Relaxed structures from a DFT study of Ru(cyclo[CH2CHCHCHCHCH])(CO)3 adsorbed on Al-terminated RuAl(100)

They can include metastable forms and reference structures, such as a clean host or a free molecule. Learned potentials proposed many of the starting structures, and made any amorphous part.

A slab (Al72C9H7O3Ru55), relaxed in rev-vdW-DF2 with the first 72 atoms held:
146
Lattice="12.6974 0 0 0 12.6974 0 0 0 27.5" pbc="T T F"
Al 0 0 6
Al 4.233 0 6
Al 8.465 0 6
Al 2.116 2.116 6
Al 6.349 2.116 6
Al 10.581 2.116 6
Al 0 4.233 6
Al 4.233 4.233 6
Al 8.465 4.233 6
Al 2.116 6.349 6
Al 6.349 6.349 6
Al 10.581 6.349 6
Al 0 8.465 6
Al 4.233 8.465 6
Al 8.465 8.465 6
Al 2.116 10.581 6
Al 6.349 10.581 6
Al 10.581 10.581 6
Ru 2.116 0 7.496
Ru 6.349 0 7.496
Ru 10.581 0 7.496
Ru 0 2.116 7.496
Ru 4.233 2.116 7.496
Ru 8.465 2.116 7.496
Ru 2.116 4.233 7.496
Ru 6.349 4.233 7.496
Ru 10.581 4.233 7.496
Ru 0 6.349 7.496
Ru 4.233 6.349 7.496
Ru 8.465 6.349 7.496
Ru 2.116 8.465 7.496
Ru 6.349 8.465 7.496
Ru 10.581 8.465 7.496
Ru 0 10.581 7.496
Ru 4.233 10.581 7.496
Ru 8.465 10.581 7.496
Al 0 0 8.993
Al 4.233 0 8.993
Al 8.465 0 8.993
Al 2.116 2.116 8.993
Al 6.349 2.116 8.993
Al 10.581 2.116 8.993
Al 0 4.233 8.993
Al 4.233 4.233 8.993
Al 8.465 4.233 8.993
Al 2.116 6.349 8.993
Al 6.349 6.349 8.993
Al 10.581 6.349 8.993
Al 0 8.465 8.993
Al 4.233 8.465 8.993
Al 8.465 8.465 8.993
Al 2.116 10.581 8.993
Al 6.349 10.581 8.993
Al 10.581 10.581 8.993
Ru 2.116 0 10.489
Ru 6.349 0 10.489
Ru 10.581 0 10.489
Ru 0 2.116 10.489
Ru 4.233 2.116 10.489
Ru 8.465 2.116 10.489
Ru 2.116 4.233 10.489
Ru 6.349 4.233 10.489
Ru 10.581 4.233 10.489
Ru 0 6.349 10.489
Ru 4.233 6.349 10.489
Ru 8.465 6.349 10.489
Ru 2.116 8.465 10.489
Ru 6.349 8.465 10.489
Ru 10.581 8.465 10.489
Ru 0 10.581 10.489
Ru 4.233 10.581 10.489
Ru 8.465 10.581 10.489
Al 8.446 4.243 11.943
Al 6.353 6.368 11.948
Al 4.234 8.465 11.948
Al 0.01 0.008 11.978
Al 4.237 0.01 11.961
Al 2.135 2.123 11.987
Al 6.34 2.107 11.961
Al 10.602 2.089 11.963
Al 4.183 4.228 11.963
Al 12.684 4.222 11.977
Al 2.114 6.333 11.961
Al 10.584 6.339 11.965
Al 8.47 8.488 11.966
Al 12.689 8.47 11.965
Al 2.114 10.585 11.954
Al 6.362 10.589 11.96
Al 10.581 10.552 11.972
Al 8.475 12.69 11.969
Ru 8.466 2.122 13.435
Ru 6.3 4.242 13.443
Ru 2.116 0.019 13.511
Ru 6.374 0.021 13.526
Ru 10.508 4.169 13.46
Ru 12.684 6.325 13.525
Ru 4.221 6.357 13.526
Ru 8.489 6.369 13.529
Ru 2.117 8.457 13.52
Ru 6.35 8.483 13.529
Ru 0.01 10.595 13.547
Ru 4.246 10.583 13.516
Ru 10.62 12.661 13.504
Ru 0.038 2.12 13.559
Ru 4.256 2.126 13.576
Ru 2.057 4.21 13.586
Ru 10.581 8.416 13.572
Ru 8.475 10.614 13.579
Al 6.354 6.349 14.739
Al 2.13 10.596 14.744
Al 4.25 0.005 14.754
Al 10.652 2.007 14.835
Al 4.21 4.242 14.771
Al 8.308 4.307 14.812
Al 2.092 6.337 14.779
Al 0.007 8.453 14.773
Al 4.234 8.471 14.774
Al 8.46 8.473 14.794
Al 6.355 10.615 14.788
Al 10.597 10.563 14.788
Al 8.526 0.11 14.864
Al 6.441 2.177 14.889
Al 12.554 4.229 14.941
Al 10.608 6.225 14.915
Al 0.032 0.021 14.973
Al 2.131 2.106 14.976
C 10.154 3.834 15.608
O 11.02 4.812 16.231
Ru 8.655 2.422 16.388
H 2.372 12.526 17.122
C 0.243 0.136 17.246
C 1.576 0.575 17.209
C 7.501 1.118 17.151
C 1.943 1.945 17.163
H 10.92 0.981 17.394
H 2.98 2.18 17.433
H 0.105 11.761 17.442
C 0.898 2.895 17.591
H 1.172 3.951 17.685
O 6.83 0.394 17.789
C 11.907 1.058 17.887
C 12.348 2.497 17.91
C 8.88 3.185 18.107
H 11.621 3.238 18.245
H 11.709 0.73 18.93
O 9.016 3.684 19.144

A slab (Al72C9H7O3Ru55), relaxed in rev-vdW-DF2 with the first 72 atoms held:
146
Lattice="12.6974 0 0 0 12.6974 0 0 0 27.5" pbc="T T F"
Al 0 0 6
Al 4.233 0 6
Al 8.465 0 6
Al 2.116 2.116 6
Al 6.349 2.116 6
Al 10.581 2.116 6
Al 0 4.233 6
Al 4.233 4.233 6
Al 8.465 4.233 6
Al 2.116 6.349 6
Al 6.349 6.349 6
Al 10.581 6.349 6
Al 0 8.465 6
Al 4.233 8.465 6
Al 8.465 8.465 6
Al 2.116 10.581 6
Al 6.349 10.581 6
Al 10.581 10.581 6
Ru 2.116 0 7.496
Ru 6.349 0 7.496
Ru 10.581 0 7.496
Ru 0 2.116 7.496
Ru 4.233 2.116 7.496
Ru 8.465 2.116 7.496
Ru 2.116 4.233 7.496
Ru 6.349 4.233 7.496
Ru 10.581 4.233 7.496
Ru 0 6.349 7.496
Ru 4.233 6.349 7.496
Ru 8.465 6.349 7.496
Ru 2.116 8.465 7.496
Ru 6.349 8.465 7.496
Ru 10.581 8.465 7.496
Ru 0 10.581 7.496
Ru 4.233 10.581 7.496
Ru 8.465 10.581 7.496
Al 0 0 8.993
Al 4.233 0 8.993
Al 8.465 0 8.993
Al 2.116 2.116 8.993
Al 6.349 2.116 8.993
Al 10.581 2.116 8.993
Al 0 4.233 8.993
Al 4.233 4.233 8.993
Al 8.465 4.233 8.993
Al 2.116 6.349 8.993
Al 6.349 6.349 8.993
Al 10.581 6.349 8.993
Al 0 8.465 8.993
Al 4.233 8.465 8.993
Al 8.465 8.465 8.993
Al 2.116 10.581 8.993
Al 6.349 10.581 8.993
Al 10.581 10.581 8.993
Ru 2.116 0 10.489
Ru 6.349 0 10.489
Ru 10.581 0 10.489
Ru 0 2.116 10.489
Ru 4.233 2.116 10.489
Ru 8.465 2.116 10.489
Ru 2.116 4.233 10.489
Ru 6.349 4.233 10.489
Ru 10.581 4.233 10.489
Ru 0 6.349 10.489
Ru 4.233 6.349 10.489
Ru 8.465 6.349 10.489
Ru 2.116 8.465 10.489
Ru 6.349 8.465 10.489
Ru 10.581 8.465 10.489
Ru 0 10.581 10.489
Ru 4.233 10.581 10.489
Ru 8.465 10.581 10.489
Al 8.462 4.231 11.95
Al 10.575 6.344 11.94
Al 8.451 8.462 11.941
Al 6.381 10.594 11.931
Al 4.226 0.018 11.959
Al 8.474 0.003 11.951
Al 2.116 2.13 11.973
Al 6.342 2.122 11.957
Al 10.591 2.113 11.958
Al 0.005 4.2 11.957
Al 4.226 4.245 11.98
Al 6.334 6.343 11.96
Al 2.133 6.36 11.974
Al 4.21 8.428 11.96
Al 0.021 8.488 11.985
Al 2.1 10.577 11.971
Al 10.598 10.589 11.956
Al 12.695 12.673 11.986
Ru 4.307 10.544 13.396
Ru 8.469 2.118 13.513
Ru 6.348 4.234 13.54
Ru 10.582 4.225 13.535
Ru 8.459 6.345 13.509
Ru 12.696 6.319 13.462
Ru 2.147 8.488 13.547
Ru 6.311 8.494 13.48
Ru 10.56 8.47 13.493
Ru 8.426 10.583 13.5
Ru 2.112 12.692 13.52
Ru 6.346 12.692 13.508
Ru 10.594 12.692 13.542
Ru 0.003 2.084 13.574
Ru 4.231 2.109 13.552
Ru 2.108 4.268 13.572
Ru 4.226 6.4 13.592
Ru 0.06 10.566 13.681
Al 10.578 6.354 14.748
Al 8.422 8.47 14.738
Al 10.503 10.573 14.742
Al 2.126 2.107 14.789
Al 6.353 2.093 14.771
Al 10.571 2.104 14.789
Al 8.461 4.234 14.774
Al 12.695 4.229 14.786
Al 4.231 4.26 14.786
Al 6.347 6.387 14.763
Al 12.586 8.343 14.827
Al 2.384 10.588 14.833
Al 4.239 12.62 14.807
Al 8.459 12.693 14.759
Al 2.083 6.448 14.867
Al 12.682 0.009 14.966
Al 6.33 10.602 14.952
Al 4.282 8.533 15.156
C 0.48 10.521 15.741
O 0.092 11.569 16.472
Ru 1.524 8.774 16.574
C 5.722 10.448 16.902
C 5.135 9.028 17.02
H 5.971 8.311 17.133
C 4.693 11.481 17.144
H 4.998 12.543 17.16
C 2.091 7.104 17.306
H 6.613 10.621 17.541
C 3.4 11.187 17.549
H 2.672 11.999 17.651
C 0.127 8.854 17.821
O 2.313 6.124 17.912
C 3.015 9.869 18.012
C 4.223 8.977 18.249
H 3.942 7.952 18.518
O 11.926 8.911 18.554
H 2.321 9.937 18.858
H 4.774 9.384 19.127

A slab (Al72C9H7O3Ru55), relaxed in rev-vdW-DF2 with the first 72 atoms held:
146
Lattice="12.6974 0 0 0 12.6974 0 0 0 27.5" pbc="T T F"
Al 0 0 6
Al 4.233 0 6
Al 8.465 0 6
Al 2.116 2.116 6
Al 6.349 2.116 6
Al 10.581 2.116 6
Al 0 4.233 6
Al 4.233 4.233 6
Al 8.465 4.233 6
Al 2.116 6.349 6
Al 6.349 6.349 6
Al 10.581 6.349 6
Al 0 8.465 6
Al 4.233 8.465 6
Al 8.465 8.465 6
Al 2.116 10.581 6
Al 6.349 10.581 6
Al 10.581 10.581 6
Ru 2.116 0 7.496
Ru 6.349 0 7.496
Ru 10.581 0 7.496
Ru 0 2.116 7.496
Ru 4.233 2.116 7.496
Ru 8.465 2.116 7.496
Ru 2.116 4.233 7.496
Ru 6.349 4.233 7.496
Ru 10.581 4.233 7.496
Ru 0 6.349 7.496
Ru 4.233 6.349 7.496
Ru 8.465 6.349 7.496
Ru 2.116 8.465 7.496
Ru 6.349 8.465 7.496
Ru 10.581 8.465 7.496
Ru 0 10.581 7.496
Ru 4.233 10.581 7.496
Ru 8.465 10.581 7.496
Al 0 0 8.993
Al 4.233 0 8.993
Al 8.465 0 8.993
Al 2.116 2.116 8.993
Al 6.349 2.116 8.993
Al 10.581 2.116 8.993
Al 0 4.233 8.993
Al 4.233 4.233 8.993
Al 8.465 4.233 8.993
Al 2.116 6.349 8.993
Al 6.349 6.349 8.993
Al 10.581 6.349 8.993
Al 0 8.465 8.993
Al 4.233 8.465 8.993
Al 8.465 8.465 8.993
Al 2.116 10.581 8.993
Al 6.349 10.581 8.993
Al 10.581 10.581 8.993
Ru 2.116 0 10.489
Ru 6.349 0 10.489
Ru 10.581 0 10.489
Ru 0 2.116 10.489
Ru 4.233 2.116 10.489
Ru 8.465 2.116 10.489
Ru 2.116 4.233 10.489
Ru 6.349 4.233 10.489
Ru 10.581 4.233 10.489
Ru 0 6.349 10.489
Ru 4.233 6.349 10.489
Ru 8.465 6.349 10.489
Ru 2.116 8.465 10.489
Ru 6.349 8.465 10.489
Ru 10.581 8.465 10.489
Ru 0 10.581 10.489
Ru 4.233 10.581 10.489
Ru 8.465 10.581 10.489
Al 4.213 4.231 11.933
Al 2.116 6.353 11.948
Al 6.35 6.362 11.942
Al 4.229 8.465 11.949
Al 12.696 8.462 11.949
Al 6.346 10.59 11.948
Al 10.586 10.572 11.942
Al 0.002 0.006 11.953
Al 4.238 0.005 11.96
Al 8.458 0.023 11.982
Al 2.117 2.11 11.954
Al 6.371 2.103 11.966
Al 10.568 2.143 11.995
Al 8.487 4.214 11.988
Al 12.672 4.234 11.959
Al 10.583 6.316 11.987
Al 8.468 8.463 11.95
Al 2.119 10.584 11.951
Ru 6.297 4.24 13.44
Ru 2.119 0.003 13.535
Ru 6.367 0.005 13.534
Ru 4.24 2.12 13.547
Ru 12.681 2.126 13.533
Ru 2.134 4.233 13.493
Ru 0 6.347 13.521
Ru 8.47 6.349 13.515
Ru 4.227 6.351 13.539
Ru 2.12 8.466 13.519
Ru 6.343 8.468 13.504
Ru 10.584 8.465 13.53
Ru 0.007 10.577 13.513
Ru 4.228 10.583 13.522
Ru 8.47 10.588 13.494
Ru 10.565 12.674 13.491
Ru 8.498 2.11 13.622
Ru 10.539 4.239 13.764
Al 6.358 10.582 14.745
Al 2.104 2.12 14.769
Al 6.375 2.135 14.796
Al 0.084 4.239 14.765
Al 4.234 4.237 14.779
Al 8.227 4.261 14.848
Al 2.101 6.349 14.77
Al 6.36 6.354 14.753
Al 0.011 8.466 14.768
Al 4.235 8.47 14.768
Al 8.457 8.476 14.758
Al 2.114 10.582 14.773
Al 10.581 10.588 14.758
Al 4.261 12.695 14.775
Al 12.68 12.689 14.758
Al 10.633 1.953 14.93
Al 10.618 6.466 14.912
Al 8.478 12.659 15
C 10.209 4.38 15.782
O 10.556 5.455 16.469
Ru 9.138 2.898 16.808
H 7.461 11.601 17.034
C 8.282 12.353 17.029
H 9.9 10.867 17.287
H 6.79 1.248 17.365
C 10.863 2.605 17.521
C 7.803 0.923 17.63
C 8.142 4.248 17.7
C 9.487 11.807 17.69
O 11.932 2.628 17.995
O 7.639 5.135 18.264
C 8.417 1.539 18.704
C 10.092 12.364 18.752
H 10.996 11.911 19.167
H 7.864 2.3 19.257
C 9.52 0.852 19.477
H 10.31 1.56 19.775
H 9.083 0.509 20.439

A slab (Al72C9H7O3Ru55), relaxed in rev-vdW-DF2 with the first 72 atoms held:
146
Lattice="12.6974 0 0 0 12.6974 0 0 0 27.5" pbc="T T F"
Al 0 0 6
Al 4.233 0 6
Al 8.465 0 6
Al 2.116 2.116 6
Al 6.349 2.116 6
Al 10.581 2.116 6
Al 0 4.233 6
Al 4.233 4.233 6
Al 8.465 4.233 6
Al 2.116 6.349 6
Al 6.349 6.349 6
Al 10.581 6.349 6
Al 0 8.465 6
Al 4.233 8.465 6
Al 8.465 8.465 6
Al 2.116 10.581 6
Al 6.349 10.581 6
Al 10.581 10.581 6
Ru 2.116 0 7.496
Ru 6.349 0 7.496
Ru 10.581 0 7.496
Ru 0 2.116 7.496
Ru 4.233 2.116 7.496
Ru 8.465 2.116 7.496
Ru 2.116 4.233 7.496
Ru 6.349 4.233 7.496
Ru 10.581 4.233 7.496
Ru 0 6.349 7.496
Ru 4.233 6.349 7.496
Ru 8.465 6.349 7.496
Ru 2.116 8.465 7.496
Ru 6.349 8.465 7.496
Ru 10.581 8.465 7.496
Ru 0 10.581 7.496
Ru 4.233 10.581 7.496
Ru 8.465 10.581 7.496
Al 0 0 8.993
Al 4.233 0 8.993
Al 8.465 0 8.993
Al 2.116 2.116 8.993
Al 6.349 2.116 8.993
Al 10.581 2.116 8.993
Al 0 4.233 8.993
Al 4.233 4.233 8.993
Al 8.465 4.233 8.993
Al 2.116 6.349 8.993
Al 6.349 6.349 8.993
Al 10.581 6.349 8.993
Al 0 8.465 8.993
Al 4.233 8.465 8.993
Al 8.465 8.465 8.993
Al 2.116 10.581 8.993
Al 6.349 10.581 8.993
Al 10.581 10.581 8.993
Ru 2.116 0 10.489
Ru 6.349 0 10.489
Ru 10.581 0 10.489
Ru 0 2.116 10.489
Ru 4.233 2.116 10.489
Ru 8.465 2.116 10.489
Ru 2.116 4.233 10.489
Ru 6.349 4.233 10.489
Ru 10.581 4.233 10.489
Ru 0 6.349 10.489
Ru 4.233 6.349 10.489
Ru 8.465 6.349 10.489
Ru 2.116 8.465 10.489
Ru 6.349 8.465 10.489
Ru 10.581 8.465 10.489
Ru 0 10.581 10.489
Ru 4.233 10.581 10.489
Ru 8.465 10.581 10.489
Al 4.23 8.463 11.942
Al 2.112 10.583 11.944
Al 6.354 10.577 11.947
Al 4.23 0.02 11.968
Al 8.475 0.006 11.955
Al 12.688 0.007 11.955
Al 2.129 2.126 11.978
Al 6.343 2.121 11.976
Al 10.585 2.121 11.973
Al 4.218 4.214 11.977
Al 8.464 4.224 11.973
Al 12.696 4.226 11.974
Al 2.112 6.341 11.956
Al 6.363 6.35 11.963
Al 10.58 6.341 11.961
Al 8.468 8.461 11.951
Al 12.693 8.464 11.95
Al 10.583 10.582 11.953
Ru 2.106 0.008 13.491
Ru 10.585 -0.001 13.535
Ru 2.141 4.229 13.549
Ru 6.312 4.25 13.492
Ru 4.26 6.342 13.477
Ru 8.453 6.335 13.524
Ru 12.691 6.349 13.533
Ru 2.11 8.469 13.509
Ru 6.347 8.451 13.502
Ru 10.583 8.465 13.524
Ru 4.232 10.576 13.498
Ru 8.471 10.582 13.523
Ru 12.696 10.582 13.529
Ru 6.355 12.694 13.48
Ru 0.026 2.114 13.565
Ru 4.249 2.143 13.589
Ru 8.444 2.116 13.561
Ru 10.563 4.228 13.562
Al 2.147 6.351 14.742
Al 4.235 8.447 14.743
Al 6.34 10.572 14.745
Al 10.579 2.111 14.786
Al 0.019 4.237 14.783
Al 8.379 4.232 14.836
Al 10.557 6.349 14.779
Al 0.004 8.463 14.774
Al 8.454 8.451 14.752
Al 2.126 10.593 14.753
Al 10.581 10.581 14.778
Al 0.018 12.693 14.788
Al 4.227 12.664 14.789
Al 8.451 12.694 14.779
Al 2.178 2.112 14.879
Al 6.33 2.132 14.88
Al 4.254 4.311 15.042
Al 6.359 6.357 14.961
Ru 4.417 1.518 16.816
C 6.342 6.231 17.002
C 4.368 4.663 17.058
H 4.243 6.84 17.061
C 3.775 12.472 17.186
H 3.327 4.551 17.413
C 7.175 5.072 17.355
H 6.79 7.167 17.382
C 6.087 0.949 17.502
H 8.254 5.227 17.497
C 4.9 6.044 17.476
C 2.757 2.137 17.625
C 5.213 3.553 17.649
C 6.671 3.827 17.618
O 3.421 11.482 17.697
O 7.072 0.519 17.954
H 7.362 3.06 17.977
O 1.832 2.405 18.278
H 4.841 6.155 18.579
H 4.942 3.28 18.683
